Relaxed structures from a DFT study of one Re atom on free-standing pristine monolayer 1H-WSe2

They can include metastable forms and reference structures, such as a clean host or a free molecule. Learned potentials proposed many of the starting structures, and made any amorphous part.

A slab (ReSe54W27, net moment 1 μB), relaxed in r2SCAN+rVV10:
82
Lattice="14.8463 8.5715 0 -14.8463 8.5715 0 0 0 17" pbc="T T F"
Se -6.599 3.81 6.349
Se 1.649 6.639 6.349
Se -4.963 6.652 6.343
Se -1.654 6.65 6.336
Se 4.954 6.661 6.329
Se 8.261 6.66 6.339
Se -3.321 9.51 6.32
Se -0.001 9.507 6.319
Se 3.302 9.512 6.321
Se 6.619 9.521 6.324
Se -4.95 12.379 6.34
Se -1.66 12.369 6.334
Se 1.652 12.363 6.323
Se 4.953 12.377 6.343
Se -3.294 3.783 6.376
Se 0.01 3.764 6.436
Se 3.289 3.779 6.421
Se -11.539 6.662 6.412
Se -8.271 6.678 6.38
Se 11.566 6.679 6.378
Se -9.948 9.532 6.449
Se -6.627 9.52 6.361
Se 9.929 9.526 6.369
Se -8.25 12.359 6.362
Se -0.015 15.229 6.412
Se -1.592 0.958 6.466
Se -13.196 9.452 6.638
W -4.952 4.755 8.021
W -1.667 4.781 8.035
W 4.97 4.788 8.022
W -6.593 7.615 8.024
W -3.308 7.614 7.996
W -0.004 7.616 7.998
W 3.303 7.618 7.996
W 6.606 7.62 7.993
W 9.889 7.615 8.024
W -1.663 10.448 7.982
W -4.953 10.469 8.003
W 1.649 10.462 7.991
W 4.96 10.455 7.988
W 8.252 10.472 8.011
W -6.595 13.329 8.011
W -3.304 13.322 8.015
W 0.011 13.269 8.005
W 3.279 13.281 8.011
W 6.599 13.326 8.022
W 1.652 4.782 8.069
W -9.884 7.625 8.092
W 13.176 7.612 8.098
W -8.249 10.472 8.06
W 11.552 10.469 8.073
W 1.641 16.006 8.14
W -0.014 1.942 8.196
W 3.329 1.956 8.177
Se -3.315 3.824 9.708
Se 6.616 3.826 9.696
Se 3.361 3.94 9.744
Se -8.204 6.645 9.708
Se 11.49 6.637 9.708
Se -4.94 6.664 9.68
Se -1.662 6.699 9.676
Se 1.651 6.713 9.688
Se 4.963 6.701 9.67
Se 8.235 6.662 9.675
Se -6.577 9.518 9.694
Se -3.304 9.513 9.661
Se -0.007 9.517 9.654
Se 3.303 9.518 9.655
Se 6.6 9.516 9.665
Se 9.874 9.515 9.701
Se -1.663 12.323 9.659
Se 1.646 12.331 9.692
Se 4.952 12.336 9.666
Se -4.951 12.367 9.676
Se 8.245 12.37 9.684
Se -0.049 3.932 9.753
Se -9.861 9.522 9.777
Se 13.166 9.511 9.79
Se -0.191 15.063 9.838
Se 3.445 15.113 9.831
Se 1.686 1.536 10.176
Re -13.247 7.848 10.681

A slab (ReSe54W27, net moment 3 μB), relaxed in r2SCAN+rVV10:
82
Lattice="14.8463 8.5715 0 -14.8463 8.5715 0 0 0 17" pbc="T T F"
Se -6.603 3.811 5.745
Se -3.303 3.812 5.743
Se 3.3 3.812 5.743
Se 6.6 3.811 5.745
Se -8.253 6.669 5.748
Se -4.952 6.668 5.744
Se -1.651 6.663 5.747
Se 1.648 6.663 5.747
Se 4.949 6.668 5.744
Se 8.25 6.669 5.747
Se -9.895 9.524 5.743
Se -6.598 9.525 5.744
Se -3.301 9.522 5.744
Se -0.001 9.52 5.744
Se 3.298 9.522 5.744
Se 6.596 9.524 5.744
Se 9.893 9.525 5.742
Se -4.947 12.383 5.747
Se -1.652 12.378 5.743
Se 1.65 12.378 5.743
Se 4.944 12.383 5.747
Se -1.648 0.95 5.757
Se 1.645 0.95 5.758
Se -0.001 3.806 5.752
Se -11.551 6.668 5.752
Se 11.549 6.669 5.752
Se -0.002 15.242 5.757
W -3.31 1.91 7.402
W -0.002 1.904 7.428
W 3.308 1.91 7.403
W -8.251 4.763 7.412
W -4.952 4.764 7.41
W -1.654 4.759 7.415
W 1.652 4.759 7.415
W 4.95 4.764 7.41
W 8.248 4.763 7.412
W -9.899 7.624 7.415
W -6.6 7.62 7.411
W -3.302 7.619 7.411
W -0.001 7.617 7.412
W 3.299 7.618 7.411
W 6.597 7.62 7.411
W 9.897 7.624 7.415
W 13.196 7.62 7.428
W -8.246 10.477 7.41
W -4.949 10.476 7.411
W -1.651 10.473 7.41
W 1.649 10.473 7.41
W 4.947 10.476 7.411
W 8.244 10.477 7.41
W -3.296 13.332 7.415
W -0.001 13.322 7.402
W 3.294 13.331 7.415
W 1.647 16.19 7.428
Se -1.64 0.946 9.104
Se 1.638 0.947 9.101
Se -6.602 3.811 9.076
Se -3.306 3.809 9.079
Se -0.002 3.818 9.086
Se 3.304 3.81 9.079
Se 6.6 3.811 9.076
Se -11.541 6.662 9.086
Se -8.248 6.668 9.078
Se -4.951 6.668 9.077
Se -1.653 6.667 9.077
Se 1.65 6.667 9.077
Se 4.948 6.668 9.077
Se 8.246 6.668 9.077
Se 11.538 6.662 9.085
Se -9.895 9.529 9.079
Se -6.598 9.524 9.077
Se -3.301 9.523 9.077
Se -0.001 9.521 9.076
Se 3.298 9.522 9.077
Se 6.596 9.524 9.077
Se 9.893 9.529 9.079
Se -4.949 12.38 9.077
Se -1.648 12.376 9.079
Se 1.645 12.376 9.079
Se 4.947 12.379 9.078
Se -0.002 15.251 9.103
Re -14.833 8.574 11.258

A slab (ReSe54W27, net moment 1 μB), relaxed in r2SCAN+rVV10:
82
Lattice="14.8463 8.5715 0 -14.8463 8.5715 0 0 0 17" pbc="T T F"
Se 4.973 12.357 6.25
Se -3.279 3.797 6.296
Se -4.941 6.65 6.262
Se -1.632 6.649 6.284
Se 1.665 6.619 6.319
Se 4.964 6.633 6.297
Se -8.242 6.66 6.265
Se 8.274 6.659 6.284
Se -9.909 9.527 6.314
Se -6.594 9.518 6.263
Se -3.289 9.521 6.25
Se 0.017 9.496 6.265
Se 3.317 9.496 6.263
Se 6.624 9.498 6.267
Se 9.938 9.517 6.296
Se -8.251 12.377 6.296
Se -4.94 12.381 6.265
Se -1.634 12.372 6.266
Se 1.66 12.36 6.259
Se 8.271 12.365 6.268
Se -3.268 15.241 6.294
Se 0.016 15.224 6.286
Se 3.314 15.226 6.279
Se -1.597 0.96 6.375
Se 1.641 0.953 6.402
Se 0.015 3.762 6.417
Se 3.286 3.782 6.361
W -4.938 4.754 7.947
W -6.587 7.609 7.927
W -3.3 7.626 7.922
W 6.618 7.604 7.947
W -4.936 10.47 7.923
W -1.636 10.462 7.923
W 1.667 10.457 7.926
W 4.971 10.457 7.923
W 8.261 10.462 7.939
W -6.582 13.323 7.947
W -3.286 13.316 7.937
W 0.018 13.312 7.942
W 3.325 13.295 7.919
W 6.613 13.318 7.924
W -3.295 1.931 7.983
W 4.96 4.746 7.99
W -1.688 4.777 7.986
W 1.673 4.762 8.042
W -9.878 7.599 7.952
W 0.012 7.613 7.956
W 3.324 7.614 7.952
W 9.921 7.61 7.958
W -11.516 10.463 8.034
W -8.221 10.466 7.951
W -1.603 16.144 7.977
W 1.659 16.115 7.973
W 0.027 1.886 8.086
Se -8.222 6.642 9.6
Se -4.943 6.669 9.596
Se -1.678 6.72 9.615
Se 1.684 6.72 9.643
Se 4.973 6.669 9.628
Se 8.267 6.654 9.616
Se -9.82 9.492 9.64
Se -6.566 9.508 9.599
Se -3.291 9.526 9.589
Se 0.013 9.528 9.601
Se 3.322 9.527 9.599
Se 6.611 9.514 9.603
Se 9.891 9.516 9.623
Se -8.214 12.366 9.627
Se -4.931 12.363 9.602
Se -1.637 12.355 9.598
Se 1.674 12.352 9.593
Se 4.973 12.355 9.589
Se 8.25 12.371 9.6
Se -3.286 15.202 9.619
Se 0.02 15.181 9.649
Se 3.345 15.157 9.608
Se -3.319 3.82 9.655
Se 3.327 3.801 9.695
Se 13.12 9.454 9.744
Se -12.936 9.285 9.841
Se -0.056 4.148 9.869
Re 0.16 1.988 10.75

A slab (ReSe54W27, net moment 3 μB), relaxed in r2SCAN+rVV10:
82
Lattice="14.8463 8.5715 0 -14.8463 8.5715 0 0 0 17" pbc="T T F"
Se -11.324 6.537 6.448
Se 6.613 3.817 6.724
Se 1.653 6.682 6.747
Se 4.972 6.715 6.723
Se -6.604 9.493 6.728
Se -3.329 9.479 6.723
Se 0 9.507 6.724
Se 3.323 9.543 6.728
Se -9.914 9.568 6.741
Se -4.96 12.369 6.747
Se 1.602 12.373 6.741
Se 1.657 1.099 6.789
Se -6.562 3.788 6.797
Se -0.001 3.811 6.836
Se 3.305 3.868 6.773
Se -4.945 6.607 6.77
Se -1.656 6.634 6.777
Se -8.223 6.661 6.752
Se 8.273 6.688 6.778
Se 11.545 6.666 6.836
Se 6.652 9.549 6.77
Se -1.698 12.346 6.773
Se 4.966 12.361 6.752
Se -0.124 15.157 6.79
Se -3.257 3.727 6.865
Se 9.99 9.528 6.865
Se -1.503 0.867 7.071
W -13.02 7.517 8.002
W -8.246 4.76 8.421
W 4.989 4.822 8.389
W -9.946 7.631 8.353
W -6.591 7.607 8.419
W -3.318 7.601 8.42
W 0.004 7.629 8.413
W 6.604 7.644 8.42
W 3.313 7.651 8.398
W -4.97 10.448 8.398
W -1.682 10.411 8.389
W -8.237 10.475 8.392
W 1.656 10.466 8.392
W 4.963 10.475 8.419
W -6.606 13.324 8.413
W 3.265 13.369 8.353
W 3.34 2 8.472
W -4.932 4.738 8.479
W -1.641 4.778 8.497
W 1.651 4.827 8.459
W 9.887 7.603 8.497
W 8.277 10.473 8.479
W -0.062 13.249 8.473
W -3.356 13.299 8.46
W -3.237 1.868 8.579
W 0.14 2.091 8.683
W -1.741 15.975 8.681
Re -14.113 8.148 9.889
Se -11.708 6.759 10.014
Se -6.616 3.819 10.127
Se 3.388 3.962 10.085
Se 8.196 6.645 10.105
Se -8.298 6.686 10.052
Se -4.96 6.665 10.108
Se -1.657 6.722 10.105
Se 1.673 6.744 10.092
Se 4.958 6.709 10.072
Se -9.87 9.521 10.059
Se -6.611 9.511 10.073
Se -3.332 9.494 10.072
Se 0.002 9.526 10.064
Se 3.304 9.54 10.073
Se 6.594 9.533 10.108
Se -1.737 12.227 10.085
Se -5.004 12.321 10.092
Se -8.25 12.377 10.065
Se 1.665 12.358 10.059
Se 4.906 12.414 10.052
Se -3.285 3.818 10.185
Se 0.008 4.021 10.236
Se 9.896 9.506 10.185
Se -3.479 15.124 10.236
Se -1.544 0.89 10.303
Se 1.845 1.571 10.552
Se -0.439 14.76 10.551

A slab (ReSe54W27, net moment 3 μB), relaxed in r2SCAN+rVV10:
82
Lattice="14.8463 8.5715 0 -14.8463 8.5715 0 0 0 17" pbc="T T F"
Se 3.281 4.022 6.745
Se -8.075 6.529 6.729
Se -3.489 15.114 6.742
Se 1.632 1.23 6.776
Se -3.278 3.778 6.828
Se 6.535 3.771 6.833
Se -0.026 4.003 6.758
Se -4.913 6.629 6.832
Se 8.182 6.626 6.833
Se -1.676 6.716 6.829
Se 4.94 6.718 6.828
Se 1.628 6.775 6.826
Se -6.658 9.471 6.833
Se -3.35 9.515 6.821
Se 6.615 9.509 6.82
Se 9.915 9.47 6.829
Se -0.039 9.556 6.833
Se 3.3 9.553 6.834
Se -5.041 12.309 6.83
Se -1.725 12.35 6.837
Se 4.999 12.338 6.836
Se 8.31 12.302 6.828
Se 1.635 12.358 6.825
Se 3.407 15.127 6.815
Se -0.124 15.151 6.827
Se -10.001 9.431 6.918
Se 13.231 9.445 6.92
W -0.003 2.256 8.5
W 3.259 2.296 8.5
W -4.912 4.718 8.5
W -1.667 4.815 8.5
W 4.923 4.821 8.5
W 1.628 4.889 8.5
W -9.593 7.301 8.5
W -6.573 7.55 8.5
W -3.314 7.632 8.5
W 6.58 7.629 8.5
W 9.842 7.554 8.5
W -0.031 7.671 8.5
W 3.291 7.668 8.5
W -11.934 8.319 8.5
W -8.293 10.437 8.5
W -5.012 10.418 8.5
W 8.275 10.413 8.5
W -1.718 10.464 8.5
W 1.631 10.485 8.5
W 4.985 10.456 8.5
W 11.537 10.45 8.5
W -0.029 13.241 8.5
W 3.305 13.225 8.5
W -6.671 13.287 8.5
W -3.421 13.284 8.5
W 6.695 13.274 8.5
W -1.956 15.903 8.501
Re 0.426 16.87 8.5
Se -10.001 9.431 10.082
Se 13.231 9.445 10.081
Se 1.632 1.23 10.225
Se -3.278 3.778 10.172
Se -0.026 4.003 10.242
Se -4.913 6.629 10.168
Se 8.182 6.626 10.167
Se -1.676 6.716 10.171
Se 4.939 6.718 10.172
Se 1.628 6.775 10.175
Se -6.658 9.471 10.166
Se -3.35 9.515 10.179
Se 6.615 9.509 10.18
Se 9.915 9.47 10.171
Se -0.039 9.556 10.167
Se 3.3 9.553 10.167
Se -8.311 12.343 10.167
Se -5.041 12.308 10.17
Se -1.725 12.35 10.163
Se 4.999 12.338 10.164
Se 8.31 12.302 10.172
Se 1.635 12.358 10.175
Se 3.407 15.127 10.185
Se -0.123 15.151 10.173
Se 3.281 4.022 10.255
Se -8.075 6.529 10.271
Se -3.489 15.114 10.259

A slab (ReSe54W27, net moment 3 μB), relaxed in r2SCAN+rVV10:
82
Lattice="14.8463 8.5715 0 -14.8463 8.5715 0 0 0 17" pbc="T T F"
Se -8.14 6.6 5.775
Se -0.173 15.169 5.768
Se 1.617 0.963 5.899
Se -3.301 3.807 5.905
Se -0.015 3.797 5.931
Se 6.565 3.809 5.935
Se 11.441 6.65 5.883
Se -4.902 6.652 5.882
Se -1.632 6.666 5.927
Se 8.176 6.672 5.927
Se -6.608 9.531 5.904
Se -3.307 9.521 5.909
Se 0 9.545 5.934
Se 6.542 9.547 5.935
Se 9.85 9.523 5.905
Se 13.152 9.526 5.898
Se -9.903 9.567 5.872
Se -5.002 12.38 5.907
Se -1.696 12.363 5.917
Se 4.887 12.445 5.937
Se 8.237 12.364 5.912
Se 1.655 12.45 5.946
Se 3.273 3.797 5.951
Se 1.638 6.668 5.951
Se 4.905 6.672 5.95
Se 3.269 9.558 5.958
Se -11.603 6.809 6.05
W -6.562 7.589 7.531
W 13.108 7.579 7.529
W -9.644 7.651 7.48
Re 1.284 16.193 7.478
W -0.023 1.873 7.572
W 1.625 4.747 7.612
W -8.252 4.79 7.559
W -4.945 4.76 7.564
W -1.661 4.753 7.59
W 4.918 4.754 7.613
W 8.21 4.761 7.593
W -3.293 7.616 7.575
W -0.007 7.635 7.605
W 3.271 7.637 7.618
W 6.549 7.637 7.605
W 9.837 7.621 7.576
W -11.547 10.457 7.61
W -8.275 10.456 7.579
W -4.963 10.476 7.571
W -1.672 10.47 7.586
W 1.62 10.532 7.608
W 4.917 10.533 7.606
W 8.218 10.473 7.584
W 11.507 10.473 7.567
W -3.361 13.331 7.567
W -0.061 13.376 7.562
W 3.278 13.455 7.63
W -11.609 7.344 9.073
Se -6.611 3.818 9.227
Se -3.32 3.799 9.243
Se -8.174 6.658 9.239
Se -4.939 6.659 9.231
Se 11.478 6.66 9.232
Se -6.597 9.495 9.219
Se -3.32 9.52 9.246
Se 9.865 9.525 9.245
Se 13.143 9.492 9.215
Se -4.982 12.372 9.248
Se -1.695 12.387 9.229
Se -0.138 15.229 9.247
Se -0.028 3.771 9.258
Se 3.273 3.793 9.277
Se -1.659 6.665 9.255
Se 1.626 6.668 9.276
Se 4.917 6.672 9.278
Se 8.202 6.673 9.257
Se -13.208 9.452 9.272
Se -9.918 9.465 9.304
Se -0.019 9.554 9.269
Se 3.27 9.572 9.271
Se 6.561 9.559 9.265
Se -8.272 12.357 9.262
Se 1.628 12.49 9.259
Se 4.918 12.484 9.263
Se 3.312 15.174 11.232

A slab (ReSe54W27, net moment 3 μB), relaxed in r2SCAN+rVV10:
82
Lattice="14.8463 8.5715 0 -14.8463 8.5715 0 0 0 17" pbc="T T F"
Se 1.63 1.391 6.338
Se -0.071 4.06 6.531
Se -0.162 15.045 6.487
Se -3.335 3.832 6.619
Se 3.316 3.908 6.64
Se 9.864 9.469 6.649
Se 13.152 9.494 6.607
Se -3.41 15.158 6.626
Se -8.208 6.596 6.734
Se 8.209 6.597 6.711
Se -4.962 6.686 6.708
Se 4.948 6.662 6.699
Se -1.692 6.782 6.653
Se 1.645 6.761 6.656
Se 3.303 9.543 6.707
Se 6.597 9.49 6.685
Se -3.348 9.565 6.728
Se -0.008 9.587 6.72
Se -5 12.339 6.749
Se 8.241 12.347 6.704
Se -1.689 12.352 6.719
Se -6.669 9.502 6.781
Se -8.284 12.284 6.755
Se 1.72 12.401 6.796
Se 4.948 12.395 6.802
Se -9.967 9.36 6.867
Se -11.645 6.735 7.127
Re -14.11 8.291 7.818
W -0.053 2.197 8.168
W 3.175 2.041 8.33
W -4.935 4.746 8.339
W 1.613 4.847 8.292
W -1.698 4.856 8.28
W 9.882 7.573 8.349
W -0.018 7.662 8.342
W 8.26 10.424 8.346
W 11.514 10.477 8.268
W -1.766 16.047 8.27
W 4.929 4.759 8.371
W -6.584 7.579 8.423
W 3.296 7.635 8.357
W 6.594 7.596 8.366
W -3.314 7.657 8.367
W -8.331 10.403 8.449
W 4.982 10.418 8.384
W -4.994 10.455 8.427
W -1.683 10.493 8.401
W 1.668 10.472 8.408
W -6.647 13.288 8.408
W -3.334 13.332 8.385
W 0.001 13.253 8.373
W 6.67 13.289 8.442
W -9.688 7.367 8.578
W 3.359 13.263 8.576
W -12.236 7.872 9.281
Se -1.647 0.962 9.842
Se 0.154 15.303 9.906
Se -3.277 3.79 9.961
Se 3.237 3.893 10.017
Se -0.076 3.958 9.958
Se -4.893 6.631 10.04
Se 8.233 6.644 10.039
Se -1.665 6.704 10.004
Se 1.628 6.7 10.001
Se 4.936 6.664 10.03
Se -0.015 9.522 10.047
Se 6.64 9.471 10.04
Se 9.936 9.499 9.986
Se 8.337 12.299 10.041
Se 1.449 1.334 10.055
Se 11.53 6.66 10.059
Se -10.134 9.403 10.109
Se -6.643 9.49 10.101
Se -3.319 9.526 10.073
Se 3.316 9.493 10.056
Se 5.072 12.217 10.109
Se -8.316 12.339 10.078
Se 1.607 12.324 10.115
Se -4.977 12.372 10.071
Se -1.668 12.403 10.066
Se -8.03 6.538 10.21
Se 3.716 14.791 10.662

A slab (ReSe54W27, net moment 3 μB), relaxed in r2SCAN+rVV10:
82
Lattice="14.8463 8.5715 0 -14.8463 8.5715 0 0 0 17" pbc="T T F"
Se 1.658 1.362 6.565
Se -0.292 15.043 6.632
Se 3.559 15.071 6.669
Se -3.298 3.804 6.849
Se 6.601 3.81 6.844
Se -8.188 6.65 6.849
Se -1.656 6.685 6.849
Se 1.651 6.695 6.842
Se 4.956 6.691 6.846
Se -3.324 9.505 6.845
Se -0.007 9.515 6.844
Se 3.307 9.52 6.847
Se 6.622 9.512 6.848
Se -4.971 12.363 6.847
Se -1.636 0.947 6.889
Se -0.028 3.883 6.862
Se 3.332 3.887 6.864
Se 11.481 6.649 6.851
Se -4.936 6.651 6.851
Se 8.234 6.656 6.851
Se -9.899 9.526 6.876
Se -6.604 9.516 6.852
Se 9.906 9.519 6.853
Se -1.698 12.314 6.854
Se 4.991 12.324 6.851
Se 1.649 12.355 6.856
Se 8.267 12.366 6.852
W -13.229 7.697 7.406
W -3.298 1.907 8.523
W 0.035 1.971 8.518
W 3.283 1.966 8.514
W -4.938 4.751 8.522
W -1.674 4.795 8.521
W 1.649 4.816 8.518
W 4.978 4.802 8.518
W -9.835 7.588 8.513
W -6.573 7.607 8.52
W -3.305 7.616 8.52
W 0 7.627 8.518
W 3.301 7.628 8.518
W 6.602 7.621 8.52
W 9.87 7.611 8.521
W -1.676 10.434 8.516
W 4.974 10.446 8.518
W -8.246 10.484 8.517
W -4.961 10.464 8.519
W 1.647 10.46 8.511
W 8.262 10.465 8.522
W -6.607 13.323 8.52
W -3.335 13.31 8.517
W -0.042 13.274 8.506
W 3.337 13.269 8.509
W 6.625 13.315 8.518
W -1.704 16.134 8.516
Re -13.238 7.715 9.657
Se -1.631 0.943 10.151
Se -3.297 3.805 10.195
Se 6.599 3.809 10.192
Se -0.026 3.882 10.177
Se 3.332 3.884 10.171
Se 11.487 6.648 10.185
Se -8.196 6.654 10.186
Se -4.937 6.653 10.191
Se -1.654 6.687 10.191
Se 1.651 6.696 10.194
Se 4.954 6.691 10.192
Se 8.234 6.655 10.19
Se -9.904 9.524 10.153
Se -6.606 9.517 10.186
Se -3.321 9.508 10.192
Se -0.004 9.52 10.186
Se 3.302 9.523 10.184
Se 6.618 9.513 10.193
Se 9.906 9.518 10.191
Se -1.689 12.319 10.173
Se 4.981 12.331 10.181
Se -4.968 12.364 10.19
Se 1.647 12.362 10.157
Se 8.264 12.367 10.19
Se 3.534 15.079 10.329
Se 1.665 1.363 10.435
Se -0.272 15.04 10.361
